Relaxed surfaces of Ba2CoMoO6 (Fm-3m)

Miller indices refer to the conventional cell with roughly a = 8.1 Å. A slab's termination, or an adsorbate's site, needn't be the most stable one. Unless it was free, the lattice is the bulk crystal's, which may come from another functional.

A (111) slab with O2H added as an adsorbate (8 Ba, 4 Co, 1 H, 4 Mo and 26 O atoms, net moment 1 μB), relaxed in r2SCAN+U with the first 11 atoms held:
43
Lattice="5.7347 0 0 0.0159 9.9236 0 0 0 25.1537" pbc="T T F"
Co 0.021 6.618 7.258
O 5.746 8.403 7.729
Ba 0.009 3.244 7.83
O 1.541 5.749 7.761
O 4.233 5.745 7.764
O 1.353 0.805 7.931
O 2.884 3.439 7.913
Ba 2.878 8.367 7.939
O 4.368 0.816 7.953
Mo 5.733 0.072 8.871
Mo 2.884 4.91 8.956
O 2.884 6.562 10.014
O 0.011 1.619 10.101
Ba 2.872 1.626 10.094
O 1.489 4.214 10.052
O 4.262 4.2 10.067
O 1.388 9.119 10.073
O 4.388 9.106 10.063
Ba 0.025 6.661 10.34
Co 5.728 3.329 11.32
Co 2.894 8.269 11.325
Ba 5.744 9.874 12.35
O 1.537 2.487 12.549
Ba 2.885 5.035 12.532
O 4.394 7.429 12.549
O 2.927 0.069 12.645
O 4.289 2.398 12.631
O 5.736 5.011 12.56
O 1.401 7.426 12.562
Mo 2.82 1.722 13.644
Mo 5.744 6.594 13.773
O 1.407 0.903 14.717
O 1.355 5.824 14.707
O 4.387 5.859 14.716
O 2.966 3.09 14.812
O 0.026 8.238 14.806
Ba 2.867 8.178 14.805
Ba 5.71 3.417 14.863
O 4.238 0.753 14.959
Co 5.719 0.034 15.619
O 1.85 9.333 17.371
O 0.52 9.917 17.383
H 2.376 0.186 17.571

A (111) slab with O2H added as an adsorbate (8 Ba, 4 Co, 1 H, 4 Mo and 26 O atoms, net moment 3 μB), relaxed in r2SCAN+U with the first 11 atoms held:
43
Lattice="5.7347 0 0 0.0159 9.9236 0 0 0 25.1537" pbc="T T F"
Co 0.021 6.618 7.258
O 5.746 8.403 7.729
Ba 0.009 3.244 7.83
O 1.541 5.749 7.761
O 4.233 5.745 7.764
O 1.353 0.805 7.931
O 2.884 3.439 7.913
Ba 2.878 8.367 7.939
O 4.368 0.816 7.953
Mo 5.733 0.072 8.871
Mo 2.884 4.91 8.956
O 1.493 4.206 10.05
O 2.882 6.556 10.025
O 4.39 9.086 10.038
O 0.003 1.618 10.118
Ba 2.864 1.623 10.085
O 4.265 4.197 10.07
O 1.386 9.108 10.058
Ba 0.023 6.667 10.351
Co 0.018 3.35 11.337
Co 2.894 8.274 11.311
Ba 5.74 9.857 12.35
O 2.946 0.106 12.504
O 0.035 5.042 12.537
Ba 2.899 5.045 12.515
O 1.562 2.502 12.598
O 1.404 7.441 12.586
O 4.388 7.428 12.576
O 4.281 2.489 12.751
Mo 2.857 1.666 13.637
Mo 0.034 6.592 13.799
O 1.42 0.534 14.516
O 1.381 5.796 14.712
O 4.412 5.795 14.708
O 4.264 0.593 14.838
Ba 2.91 8.152 14.765
Ba 5.736 3.407 14.944
O 0.014 8.209 14.87
O 2.749 2.794 15.034
Co 0.061 0.054 15.588
H 2.129 1.112 16.64
O 0.268 1.401 16.797
O 1.451 0.669 17.19

A (111) slab with O2H added as an adsorbate (8 Ba, 4 Co, 1 H, 4 Mo and 26 O atoms, net moment 1 μB), relaxed in r2SCAN+U with the first 11 atoms held:
43
Lattice="5.7347 0 0 0.0159 9.9236 0 0 0 25.1537" pbc="T T F"
Co 0.021 6.618 7.258
O 5.746 8.403 7.729
Ba 0.009 3.244 7.83
O 1.541 5.749 7.761
O 4.233 5.745 7.764
O 1.353 0.805 7.931
O 2.884 3.439 7.913
Ba 2.878 8.367 7.939
O 4.368 0.816 7.953
Mo 5.733 0.072 8.871
Mo 2.884 4.91 8.956
O 2.881 6.56 10.022
O 4.397 9.085 10.041
Ba 2.868 1.624 10.101
O 5.737 1.616 10.103
O 1.485 4.214 10.054
O 4.258 4.2 10.088
O 1.385 9.109 10.06
Ba 0.025 6.671 10.33
Co 0.01 3.309 11.344
Co 2.897 8.287 11.315
Ba 0.021 9.892 12.319
O 2.961 0.107 12.509
O 1.563 2.46 12.516
Ba 2.887 5.004 12.567
O 0.032 5.056 12.579
O 1.388 7.464 12.582
O 4.391 7.45 12.562
O 4.346 2.413 12.734
Mo 2.838 1.694 13.65
Mo 5.743 6.586 13.743
O 1.473 0.712 14.629
O 4.392 5.892 14.728
O 2.816 3.096 14.791
O 1.339 5.92 14.768
Ba 2.874 8.201 14.767
O 5.71 8.338 14.855
O 4.044 0.674 15.014
Ba 5.73 3.466 15.081
Co 5.703 0.107 15.504
H 3.96 1.555 16.469
O 0.08 1.358 16.802
O 4.553 1.978 17.155

A (111) slab with O2H added as an adsorbate (8 Ba, 4 Co, 1 H, 4 Mo and 26 O atoms, net moment 1 μB), relaxed in r2SCAN+U with the first 11 atoms held:
43
Lattice="5.7347 0 0 0.0159 9.9236 0 0 0 25.1537" pbc="T T F"
Co 0.021 6.618 7.258
O 5.746 8.403 7.729
Ba 0.009 3.244 7.83
O 1.541 5.749 7.761
O 4.233 5.745 7.764
O 1.353 0.805 7.931
O 2.884 3.439 7.913
Ba 2.878 8.367 7.939
O 4.368 0.816 7.953
Mo 5.733 0.072 8.871
Mo 2.884 4.91 8.956
O 2.886 6.558 10.032
O 0.017 1.61 10.102
Ba 2.864 1.624 10.11
O 1.497 4.209 10.061
O 4.275 4.208 10.061
O 1.38 9.096 10.054
O 4.389 9.098 10.059
Ba 0.016 6.681 10.334
Co 0.014 3.308 11.326
Co 2.881 8.281 11.323
Ba 0.02 9.896 12.345
O 2.829 0.087 12.542
Ba 2.893 4.989 12.54
O 1.497 2.479 12.613
O 4.241 2.457 12.581
O 0.008 5.035 12.55
O 1.382 7.444 12.59
O 4.395 7.462 12.6
Mo 2.888 1.687 13.657
Mo 0.019 6.53 13.748
O 4.245 0.712 14.702
O 1.376 5.837 14.721
O 4.403 5.843 14.724
O 1.467 0.8 14.791
O 2.92 3.047 14.848
Ba 2.887 8.178 14.754
O 0.035 8.217 14.922
Ba 0.068 3.36 14.953
Co 0.017 9.905 15.569
H 4.034 1.767 17.065
O 5.448 0.516 17.311
O 4.978 1.891 17.262

A (111) slab with O2H added as an adsorbate (8 Ba, 4 Co, 1 H, 4 Mo and 26 O atoms, net moment 1 μB), relaxed in r2SCAN+U with the first 11 atoms held:
43
Lattice="5.7347 0 0 0.0159 9.9236 0 0 0 25.1537" pbc="T T F"
Co 0.021 6.618 7.258
O 5.746 8.403 7.729
Ba 0.009 3.244 7.83
O 1.541 5.749 7.761
O 4.233 5.745 7.764
O 1.353 0.805 7.931
O 2.884 3.439 7.913
Ba 2.878 8.367 7.939
O 4.368 0.816 7.953
Mo 5.733 0.072 8.871
Mo 2.884 4.91 8.956
O 1.389 9.072 10.047
O 4.379 9.072 10.046
O 0.015 1.598 10.1
Ba 2.866 1.611 10.148
O 1.501 4.228 10.051
O 4.264 4.227 10.055
O 2.887 6.622 10.071
Ba 0.016 6.65 10.349
Co 2.886 8.286 11.344
Co 0.019 3.296 11.357
O 2.871 9.813 12.361
Ba 0.021 9.873 12.36
O 0.015 4.988 12.544
Ba 2.897 4.976 12.529
O 1.421 7.38 12.531
O 4.361 7.395 12.534
O 1.527 2.395 12.573
O 4.226 2.382 12.568
Mo 2.881 1.69 13.751
Mo 0.029 6.552 13.788
O 4.197 0.668 14.627
O 1.507 0.733 14.657
O 1.379 5.774 14.702
O 4.408 5.793 14.704
O 2.907 3.09 14.829
O 0.046 8.157 14.794
Ba 2.893 8.151 14.75
Ba 0.038 3.377 14.92
Co 5.734 0.005 15.647
O 5.176 1.888 17.298
O 5.538 0.459 17.437
H 4.231 1.839 17.494

A (111) slab with O2H added as an adsorbate (8 Ba, 4 Co, 1 H, 4 Mo and 26 O atoms, net moment 1 μB), relaxed in r2SCAN+U with the first 11 atoms held:
43
Lattice="5.7347 0 0 0.0159 9.9236 0 0 0 25.1537" pbc="T T F"
Co 0.021 6.618 7.258
O 5.746 8.403 7.729
Ba 0.009 3.244 7.83
O 1.541 5.749 7.761
O 4.233 5.745 7.764
O 1.353 0.805 7.931
O 2.884 3.439 7.913
Ba 2.878 8.367 7.939
O 4.368 0.816 7.953
Mo 5.733 0.072 8.871
Mo 2.884 4.91 8.956
O 2.89 6.559 10.018
O 0.012 1.62 10.101
Ba 2.871 1.618 10.103
O 1.489 4.216 10.051
O 4.266 4.201 10.065
O 1.384 9.126 10.078
O 4.385 9.108 10.063
Ba 0.011 6.661 10.338
Co 5.732 3.334 11.321
Co 2.891 8.273 11.328
Ba 0.02 9.885 12.354
Ba 2.878 5.053 12.53
O 4.396 7.427 12.543
O 2.927 0.079 12.636
O 4.291 2.41 12.631
O 1.538 2.487 12.56
O 5.741 5.017 12.563
O 1.403 7.434 12.564
Mo 2.834 1.729 13.649
Mo 5.741 6.602 13.772
O 1.425 0.891 14.735
O 1.353 5.84 14.712
O 4.385 5.862 14.713
O 2.966 3.1 14.811
O 0.013 8.246 14.807
Ba 2.86 8.195 14.819
O 4.256 0.774 14.931
Ba 5.704 3.43 14.859
Co 5.728 0.041 15.61
O 1.737 9.183 17.435
O 0.46 9.88 17.391
H 2.288 9.86 17.85

A (111) slab with O2H added as an adsorbate (8 Ba, 4 Co, 1 H, 4 Mo and 26 O atoms, net moment 3 μB), relaxed in r2SCAN+U with the first 11 atoms held:
43
Lattice="5.7347 0 0 0.0159 9.9236 0 0 0 25.1537" pbc="T T F"
Co 0.021 6.618 7.258
O 5.746 8.403 7.729
Ba 0.009 3.244 7.83
O 1.541 5.749 7.761
O 4.233 5.745 7.764
O 1.353 0.805 7.931
O 2.884 3.439 7.913
Ba 2.878 8.367 7.939
O 4.368 0.816 7.953
Mo 5.733 0.072 8.871
Mo 2.884 4.91 8.956
O 1.496 4.225 10.041
O 4.271 4.227 10.045
O 0.018 1.574 10.082
O 2.886 6.617 10.055
O 1.443 9.065 10.071
O 4.34 9.064 10.068
Ba 2.865 1.61 10.164
Ba 0.016 6.671 10.322
Co 0.017 3.323 11.345
Co 2.885 8.281 11.287
O 1.467 7.464 12.449
O 4.299 7.475 12.448
Ba 0.021 9.908 12.35
O 2.878 9.895 12.387
O 4.236 2.437 12.502
O 1.505 2.45 12.518
Ba 2.897 5.016 12.507
O 0.014 5.076 12.506
Mo 2.883 1.703 13.673
Mo 0.031 6.609 13.739
O 4.226 0.79 14.639
O 1.511 0.819 14.654
O 2.899 3.16 14.705
O 1.37 5.868 14.664
O 4.415 5.889 14.664
O 0.041 8.245 14.687
Ba 2.895 8.265 14.666
Ba 0.03 3.371 14.874
Co 0.013 0.059 15.633
O 5.336 1.853 17.358
O 5.638 0.405 17.454
H 4.407 1.846 17.624

A (111) slab with O2H added as an adsorbate (8 Ba, 4 Co, 1 H, 4 Mo and 26 O atoms, net moment 1 μB), relaxed in r2SCAN+U with the first 11 atoms held:
43
Lattice="5.7347 0 0 0.0159 9.9236 0 0 0 25.1537" pbc="T T F"
Co 0.021 6.618 7.258
O 5.746 8.403 7.729
Ba 0.009 3.244 7.83
O 1.541 5.749 7.761
O 4.233 5.745 7.764
O 1.353 0.805 7.931
O 2.884 3.439 7.913
Ba 2.878 8.367 7.939
O 4.368 0.816 7.953
Mo 5.733 0.072 8.871
Mo 2.884 4.91 8.956
O 1.491 4.211 10.049
O 2.872 6.576 10.018
O 0.04 1.566 10.098
O 4.276 4.217 10.056
O 1.491 9.049 10.098
O 4.422 9.081 10.058
Ba 2.864 1.645 10.168
Ba 0.01 6.649 10.35
Co 2.893 8.313 11.328
Co 5.738 3.331 11.361
Ba 5.722 0.025 12.387
O 4.156 7.529 12.425
O 2.808 0.084 12.454
O 4.217 2.471 12.533
Ba 2.895 4.99 12.537
O 1.468 2.49 12.566
O 5.723 5.096 12.574
O 1.302 7.452 12.563
Mo 2.848 1.713 13.703
Mo 0.07 6.588 13.846
O 4.317 5.948 14.636
O 1.476 0.849 14.718
O 4.207 0.802 14.668
O 2.885 3.181 14.739
Ba 2.898 8.292 14.747
O 1.331 5.838 14.823
O 5.715 8.246 14.759
Ba 5.718 3.338 14.901
Co 5.713 0.073 15.684
O 5.306 1.885 17.398
O 5.553 0.427 17.499
H 4.391 1.917 17.704

A (111) slab with O2H added as an adsorbate (8 Ba, 4 Co, 1 H, 4 Mo and 26 O atoms, net moment 1 μB), relaxed in r2SCAN+U with the first 11 atoms held:
43
Lattice="5.7347 0 0 0.0159 9.9236 0 0 0 25.1537" pbc="T T F"
Co 0.021 6.618 7.258
O 5.746 8.403 7.729
Ba 0.009 3.244 7.83
O 1.541 5.749 7.761
O 4.233 5.745 7.764
O 1.353 0.805 7.931
O 2.884 3.439 7.913
Ba 2.878 8.367 7.939
O 4.368 0.816 7.953
Mo 5.733 0.072 8.871
Mo 2.884 4.91 8.956
O 2.887 6.557 10.033
O 0.018 1.61 10.103
Ba 2.864 1.625 10.108
O 1.498 4.207 10.062
O 4.275 4.207 10.06
O 1.379 9.094 10.053
O 4.388 9.099 10.059
Ba 0.015 6.681 10.334
Co 0.015 3.31 11.326
Co 2.879 8.281 11.324
Ba 0.022 9.896 12.345
O 2.821 0.089 12.536
Ba 2.894 4.99 12.538
O 5.741 5.037 12.546
O 1.499 2.484 12.617
O 4.241 2.459 12.579
O 1.382 7.444 12.592
O 4.395 7.465 12.602
Mo 2.891 1.687 13.653
Mo 0.019 6.528 13.748
O 4.242 0.698 14.689
O 1.376 5.829 14.718
O 4.402 5.838 14.721
O 1.467 0.798 14.792
Ba 2.887 8.175 14.758
O 2.926 3.034 14.858
O 0.036 8.208 14.93
Ba 0.08 3.365 14.967
Co 0.019 9.903 15.563
H 3.973 1.737 16.898
O 4.876 1.896 17.22
O 5.411 0.546 17.29

A (111) slab (8 Ba, 4 Co, 4 Mo and 24 O atoms), relaxed in r2SCAN+U with the first 11 atoms held:
40
Lattice="5.7347 0 0 0.0159 9.9236 0 0 0 25.1537" pbc="T T F"
Co 0.021 6.618 7.258
O 5.746 8.403 7.729
Ba 0.009 3.244 7.83
O 1.541 5.749 7.761
O 4.233 5.745 7.764
O 1.353 0.805 7.931
O 2.884 3.439 7.913
Ba 2.878 8.367 7.939
O 4.368 0.816 7.953
Mo 5.733 0.072 8.871
Mo 2.884 4.91 8.956
O 2.884 6.563 10.021
O 0.013 1.613 10.099
Ba 2.868 1.629 10.124
O 1.495 4.209 10.058
O 4.27 4.204 10.062
O 1.381 9.109 10.069
O 4.387 9.105 10.068
Ba 0.017 6.661 10.35
Co 0.014 3.314 11.328
Co 2.885 8.275 11.329
Ba 0.017 9.889 12.308
Ba 2.888 5.002 12.532
O 2.868 0.067 12.64
O 1.501 2.434 12.587
O 4.276 2.412 12.602
O 0.013 5.017 12.561
O 1.383 7.443 12.584
O 4.386 7.446 12.589
Mo 2.877 1.722 13.699
Mo 0.017 6.558 13.787
O 2.906 3.196 14.739
O 1.379 5.829 14.719
O 4.393 5.822 14.719
Ba 2.883 8.188 14.72
Ba 0.015 3.385 14.828
O 1.503 0.919 14.885
O 4.195 0.862 14.908
O 0.016 8.159 14.919
Co 0.005 0.019 15.399
